Relaxed structures from a DFT study of SiH3SiHSiH3 adsorbed on Mo/Si-terminated tetragonal MoSi2(110)

They can include metastable forms and reference structures, such as a clean host or a free molecule. Learned potentials proposed many of the starting structures, and made any amorphous part.

A slab (H7Mo28Si59), relaxed in rev-vdW-DF2 with the first 42 atoms held:
94
Lattice="12.0174 0 0 -6.0044 10.4182 0 0 0 22.5" pbc="T T F"
Si 10.746 0.245 6
Mo 8.155 0.744 6
Si 5.564 1.243 6
Si 3.021 1.733 6
Mo 0.43 2.232 6
Si 9.857 2.732 6
Si 7.314 3.222 6
Mo 4.723 3.721 6
Si 2.132 4.22 6
Si -0.411 4.71 6
Mo -3.002 5.209 6
Si 6.424 5.708 6
Si 3.881 6.198 6
Mo 1.29 6.697 6
Si -1.301 7.197 6
Si -3.844 7.686 6
Mo 5.583 8.186 6
Si 2.992 8.685 6
Si 0.449 9.175 6
Mo -2.142 9.674 6
Si -4.733 10.173 6
Mo 0 0 8.274
Si 9.426 0.499 8.274
Si 6.884 0.989 8.274
Mo 4.293 1.488 8.274
Si 1.702 1.988 8.274
Si -0.841 2.477 8.274
Mo 8.585 2.977 8.274
Si 5.994 3.476 8.274
Si 3.451 3.966 8.274
Mo 0.86 4.465 8.274
Si -1.731 4.964 8.274
Si 7.744 5.454 8.274
Mo 5.153 5.953 8.274
Si 2.562 6.452 8.274
Si 0.019 6.942 8.274
Mo -2.572 7.441 8.274
Si 6.854 7.941 8.274
Si 4.312 8.431 8.274
Mo 1.721 8.93 8.274
Si -0.871 9.429 8.274
Si -3.413 9.919 8.274
Mo 8.156 0.749 10.497
Mo 0.432 2.239 10.52
Mo 4.732 3.745 10.54
Mo -3 5.226 10.542
Si 3.877 6.195 10.529
Mo 1.288 6.689 10.528
Si -1.298 7.191 10.529
Mo 5.574 8.164 10.546
Mo -2.147 9.645 10.54
Si 10.745 0.249 10.559
Si 5.564 1.242 10.558
Si 3.017 1.73 10.569
Si 9.86 2.725 10.572
Si 7.311 3.217 10.57
Si 2.143 4.21 10.561
Si -0.424 4.704 10.558
Si 6.432 5.705 10.572
Si -3.853 7.686 10.572
Si 2.993 8.696 10.564
Si 0.451 9.185 10.564
Si -4.73 10.174 10.568
Mo 0.009 0.012 12.704
Mo 4.293 1.481 12.7
Mo 8.572 2.953 12.711
Mo 0.868 4.497 12.739
Mo 1.719 8.928 12.706
Si 9.411 0.504 12.803
Si 6.892 0.973 12.803
Si 1.678 2.003 12.85
Si -0.811 2.464 12.845
Si 3.464 3.905 12.827
Si -1.755 4.9 12.824
Si 7.774 5.413 12.847
Mo 5.132 5.966 12.841
Si 2.611 6.488 12.787
Si -0.015 6.984 12.786
Mo -2.553 7.419 12.842
Si 6.825 7.968 12.842
Si 4.334 8.495 12.847
Si -0.881 9.485 12.841
Si -3.394 9.933 12.85
Si 5.967 3.454 12.859
H 0.898 4.603 14.595
H 5.556 5.869 14.611
H -2.965 7.572 14.611
Si 1.213 6.291 14.738
Si 3.873 6.175 15.049
Si -1.297 7.173 15.051
H 3.683 4.957 15.905
H -1.591 6.001 15.94
H 4.057 7.376 15.922
H -0.998 8.376 15.89

A slab (H7Mo28Si59), relaxed in rev-vdW-DF2 with the first 42 atoms held:
94
Lattice="12.0174 0 0 -6.0044 10.4182 0 0 0 22.5" pbc="T T F"
Si 10.746 0.245 6
Mo 8.155 0.744 6
Si 5.564 1.243 6
Si 3.021 1.733 6
Mo 0.43 2.232 6
Si 9.857 2.732 6
Si 7.314 3.222 6
Mo 4.723 3.721 6
Si 2.132 4.22 6
Si -0.411 4.71 6
Mo -3.002 5.209 6
Si 6.424 5.708 6
Si 3.881 6.198 6
Mo 1.29 6.697 6
Si -1.301 7.197 6
Si -3.844 7.686 6
Mo 5.583 8.186 6
Si 2.992 8.685 6
Si 0.449 9.175 6
Mo -2.142 9.674 6
Si -4.733 10.173 6
Mo 0 0 8.274
Si 9.426 0.499 8.274
Si 6.884 0.989 8.274
Mo 4.293 1.488 8.274
Si 1.702 1.988 8.274
Si -0.841 2.477 8.274
Mo 8.585 2.977 8.274
Si 5.994 3.476 8.274
Si 3.451 3.966 8.274
Mo 0.86 4.465 8.274
Si -1.731 4.964 8.274
Si 7.744 5.454 8.274
Mo 5.153 5.953 8.274
Si 2.562 6.452 8.274
Si 0.019 6.942 8.274
Mo -2.572 7.441 8.274
Si 6.854 7.941 8.274
Si 4.312 8.431 8.274
Mo 1.721 8.93 8.274
Si -0.871 9.429 8.274
Si -3.413 9.919 8.274
Mo 8.156 0.756 10.531
Mo 0.437 2.254 10.53
Mo 4.727 3.712 10.513
Si -0.4 4.709 10.501
Mo -3.003 5.227 10.543
Si 6.404 5.709 10.531
Mo 1.288 6.684 10.543
Mo 5.58 8.181 10.512
Mo -2.151 9.65 10.528
Si 10.742 0.248 10.565
Si 5.561 1.236 10.566
Si 3.016 1.725 10.565
Si 9.855 2.734 10.585
Si 7.304 3.214 10.576
Si 2.156 4.216 10.551
Si 3.872 6.2 10.569
Si -1.292 7.202 10.576
Si -3.855 7.683 10.592
Si 2.996 8.696 10.569
Si 0.449 9.18 10.566
Si -4.742 10.166 10.559
Mo 4.266 1.446 12.706
Si -1.591 4.979 12.723
Si 7.631 5.424 12.749
Mo 5.133 5.931 12.696
Mo 1.73 8.979 12.713
Mo 6 10.414 12.712
Si 6.859 0.981 12.83
Si -0.782 2.442 12.82
Mo 8.616 3.017 12.781
Si 3.496 3.933 12.831
Mo 0.878 4.48 12.79
Mo -2.595 7.382 12.835
Si 4.334 8.407 12.834
Si -0.875 9.453 12.827
Si -3.435 9.931 12.789
Si 9.402 0.513 12.861
Si 1.682 1.985 12.852
Si 5.936 3.451 12.865
Si 2.544 6.502 12.856
Si 0.089 7.005 12.875
Si 6.794 7.938 12.851
H 8.87 1.862 14.141
H 1.35 4.429 14.542
H -2.502 8.216 14.469
Si 9.163 4.787 14.705
Si -0.315 4.669 15.046
Si -3.182 6.991 15.39
H 7.43 7.373 15.741
H -0.091 5.895 15.884
H -0.363 3.47 15.954
H -2.306 7.305 16.561

A slab (H7Mo28Si59), relaxed in rev-vdW-DF2 with the first 42 atoms held:
94
Lattice="12.0174 0 0 -6.0044 10.4182 0 0 0 22.5" pbc="T T F"
Si 10.746 0.245 6
Mo 8.155 0.744 6
Si 5.564 1.243 6
Si 3.021 1.733 6
Mo 0.43 2.232 6
Si 9.857 2.732 6
Si 7.314 3.222 6
Mo 4.723 3.721 6
Si 2.132 4.22 6
Si -0.411 4.71 6
Mo -3.002 5.209 6
Si 6.424 5.708 6
Si 3.881 6.198 6
Mo 1.29 6.697 6
Si -1.301 7.197 6
Si -3.844 7.686 6
Mo 5.583 8.186 6
Si 2.992 8.685 6
Si 0.449 9.175 6
Mo -2.142 9.674 6
Si -4.733 10.173 6
Mo 0 0 8.274
Si 9.426 0.499 8.274
Si 6.884 0.989 8.274
Mo 4.293 1.488 8.274
Si 1.702 1.988 8.274
Si -0.841 2.477 8.274
Mo 8.585 2.977 8.274
Si 5.994 3.476 8.274
Si 3.451 3.966 8.274
Mo 0.86 4.465 8.274
Si -1.731 4.964 8.274
Si 7.744 5.454 8.274
Mo 5.153 5.953 8.274
Si 2.562 6.452 8.274
Si 0.019 6.942 8.274
Mo -2.572 7.441 8.274
Si 6.854 7.941 8.274
Si 4.312 8.431 8.274
Mo 1.721 8.93 8.274
Si -0.871 9.429 8.274
Si -3.413 9.919 8.274
Mo 0.433 2.229 10.506
Mo 4.725 3.725 10.507
Si -0.39 4.705 10.542
Mo 1.298 6.717 10.548
Mo 5.578 8.185 10.512
Mo -2.152 9.665 10.527
Si 10.75 0.24 10.564
Mo 8.152 0.745 10.554
Si 5.556 1.25 10.564
Si 3.014 1.737 10.558
Si 9.873 2.712 10.554
Si 7.305 3.224 10.57
Si 2.141 4.218 10.572
Mo -2.996 5.199 10.567
Si 6.423 5.705 10.559
Si 3.88 6.203 10.565
Si -1.298 7.202 10.551
Si -3.86 7.687 10.563
Si 2.999 8.686 10.575
Si 0.431 9.193 10.556
Si -4.729 10.172 10.571
Mo 4.278 1.511 12.701
Mo 0.851 4.466 12.712
Mo 5.156 5.956 12.7
Mo -6 10.413 12.709
Si 9.442 0.502 12.819
Si 6.856 0.985 12.826
Si 1.689 1.988 12.815
Si -0.768 2.428 12.833
Mo 8.584 2.967 12.799
Si 5.949 3.492 12.841
Si 3.482 3.977 12.824
Si -1.696 4.848 12.776
Si 7.699 5.496 12.823
Si 0.055 6.969 12.798
Mo -2.56 7.457 12.769
Si 6.82 7.956 12.846
Si 4.357 8.418 12.844
Mo 1.714 8.944 12.802
Si -0.936 9.499 12.841
Si 2.603 6.408 12.855
Si -3.402 9.93 12.852
H 8.274 2.686 14.576
H -2.664 7.373 14.595
H 2.059 9.141 14.587
Si -1.272 6.259 14.675
Si 9.356 4.002 14.984
Si 0.879 7.917 14.968
H -1.663 3.255 15.814
H -0.085 8.751 15.768
H 8.427 4.777 15.874
H 1.699 7.056 15.873

A slab (H7Mo28Si59), relaxed in rev-vdW-DF2 with the first 42 atoms held:
94
Lattice="12.0174 0 0 -6.0044 10.4182 0 0 0 22.5" pbc="T T F"
Si 10.746 0.245 6
Mo 8.155 0.744 6
Si 5.564 1.243 6
Si 3.021 1.733 6
Mo 0.43 2.232 6
Si 9.857 2.732 6
Si 7.314 3.222 6
Mo 4.723 3.721 6
Si 2.132 4.22 6
Si -0.411 4.71 6
Mo -3.002 5.209 6
Si 6.424 5.708 6
Si 3.881 6.198 6
Mo 1.29 6.697 6
Si -1.301 7.197 6
Si -3.844 7.686 6
Mo 5.583 8.186 6
Si 2.992 8.685 6
Si 0.449 9.175 6
Mo -2.142 9.674 6
Si -4.733 10.173 6
Mo 0 0 8.274
Si 9.426 0.499 8.274
Si 6.884 0.989 8.274
Mo 4.293 1.488 8.274
Si 1.702 1.988 8.274
Si -0.841 2.477 8.274
Mo 8.585 2.977 8.274
Si 5.994 3.476 8.274
Si 3.451 3.966 8.274
Mo 0.86 4.465 8.274
Si -1.731 4.964 8.274
Si 7.744 5.454 8.274
Mo 5.153 5.953 8.274
Si 2.562 6.452 8.274
Si 0.019 6.942 8.274
Mo -2.572 7.441 8.274
Si 6.854 7.941 8.274
Si 4.312 8.431 8.274
Mo 1.721 8.93 8.274
Si -0.871 9.429 8.274
Si -3.413 9.919 8.274
Mo 8.164 0.766 10.535
Mo 0.435 2.256 10.544
Mo 4.719 3.719 10.508
Si -0.403 4.712 10.526
Mo 1.288 6.682 10.537
Mo 5.579 8.171 10.5
Mo -2.143 9.668 10.519
Si 10.746 0.232 10.564
Si 5.569 1.241 10.57
Si 3.019 1.73 10.567
Si 9.873 2.732 10.569
Si 7.303 3.222 10.573
Si 2.142 4.217 10.583
Mo -3.001 5.21 10.575
Si 6.415 5.706 10.568
Si 3.873 6.196 10.554
Si -1.279 7.219 10.556
Si -3.863 7.691 10.557
Si 2.997 8.689 10.556
Si 0.451 9.188 10.564
Si -4.73 10.162 10.554
Mo 4.29 1.479 12.705
Si -1.636 5.164 12.74
Mo 5.12 5.936 12.701
Mo 1.731 8.942 12.691
Mo -5.984 10.382 12.695
Si -0.81 2.287 12.815
Mo 8.589 2.953 12.808
Si 5.954 3.452 12.835
Si 3.491 3.941 12.811
Mo 0.848 4.465 12.832
Si 7.667 5.44 12.841
Si 2.565 6.498 12.822
Mo -2.596 7.468 12.765
Si 6.803 7.917 12.831
Si 4.337 8.428 12.822
Si -0.881 9.455 12.837
Si -3.403 9.959 12.815
Si 9.395 0.452 12.868
Si 6.908 0.981 12.854
Si 1.697 1.956 12.863
Si 0.105 7.026 12.883
H 1.664 4.682 14.433
H -2.769 7.89 14.541
H 8.236 2.877 14.553
Si -1.802 3.686 14.593
Si -2.324 6.263 14.94
Si 0.442 3.832 15.306
H 1.002 2.537 15.805
H 8.542 5.863 15.819
H -1.125 6.571 15.79
H 0.461 4.8 16.449

A slab (H7Mo28Si59), relaxed in rev-vdW-DF2 with the first 42 atoms held:
94
Lattice="12.0174 0 0 -6.0044 10.4182 0 0 0 22.5" pbc="T T F"
Si 10.746 0.245 6
Mo 8.155 0.744 6
Si 5.564 1.243 6
Si 3.021 1.733 6
Mo 0.43 2.232 6
Si 9.857 2.732 6
Si 7.314 3.222 6
Mo 4.723 3.721 6
Si 2.132 4.22 6
Si -0.411 4.71 6
Mo -3.002 5.209 6
Si 6.424 5.708 6
Si 3.881 6.198 6
Mo 1.29 6.697 6
Si -1.301 7.197 6
Si -3.844 7.686 6
Mo 5.583 8.186 6
Si 2.992 8.685 6
Si 0.449 9.175 6
Mo -2.142 9.674 6
Si -4.733 10.173 6
Mo 0 0 8.274
Si 9.426 0.499 8.274
Si 6.884 0.989 8.274
Mo 4.293 1.488 8.274
Si 1.702 1.988 8.274
Si -0.841 2.477 8.274
Mo 8.585 2.977 8.274
Si 5.994 3.476 8.274
Si 3.451 3.966 8.274
Mo 0.86 4.465 8.274
Si -1.731 4.964 8.274
Si 7.744 5.454 8.274
Mo 5.153 5.953 8.274
Si 2.562 6.452 8.274
Si 0.019 6.942 8.274
Mo -2.572 7.441 8.274
Si 6.854 7.941 8.274
Si 4.312 8.431 8.274
Mo 1.721 8.93 8.274
Si -0.871 9.429 8.274
Si -3.413 9.919 8.274
Si 10.754 0.243 10.549
Mo 8.161 0.731 10.532
Si 5.574 1.244 10.549
Mo 0.427 2.235 10.514
Mo 4.716 3.703 10.534
Mo -3.001 5.209 10.512
Mo 1.296 6.711 10.531
Mo 5.592 8.185 10.507
Mo -2.142 9.693 10.539
Si 3.006 1.739 10.552
Si 9.86 2.729 10.572
Si 7.316 3.216 10.572
Si 2.13 4.223 10.574
Si -0.415 4.713 10.569
Si 6.429 5.705 10.562
Si 3.882 6.201 10.572
Si -1.298 7.195 10.571
Si -3.842 7.683 10.566
Si 3.008 8.681 10.56
Si 0.445 9.185 10.568
Si -4.729 10.173 10.57
Mo 0.005 0.001 12.706
Mo 8.567 2.939 12.75
Mo 0.857 4.474 12.717
Mo 5.163 5.959 12.712
Mo -2.575 7.424 12.72
Si 9.475 0.491 12.814
Mo 4.289 1.494 12.801
Si 1.662 1.998 12.821
Si -0.821 2.48 12.843
Si 5.984 3.517 12.809
Si 3.471 3.988 12.846
Si -1.773 4.931 12.824
Si 7.77 5.441 12.823
Si 2.543 6.44 12.841
Si 0.043 6.926 12.833
Si 6.834 7.941 12.818
Si 4.355 8.422 12.818
Mo 1.725 8.95 12.767
Si -0.918 9.38 12.833
Si -3.4 9.901 12.846
Si 6.817 0.978 12.914
H 1.473 8.571 14.514
H 3.843 1.52 14.566
Si 5.51 1.31 15.043
Si 8.182 1.673 14.954
Si 2.446 9.763 15.248
H 3.83 9.222 15.501
H 5.342 0.084 15.888
H 5.575 2.526 15.924
H 8.229 2.454 16.254
H 1.676 9.419 16.497
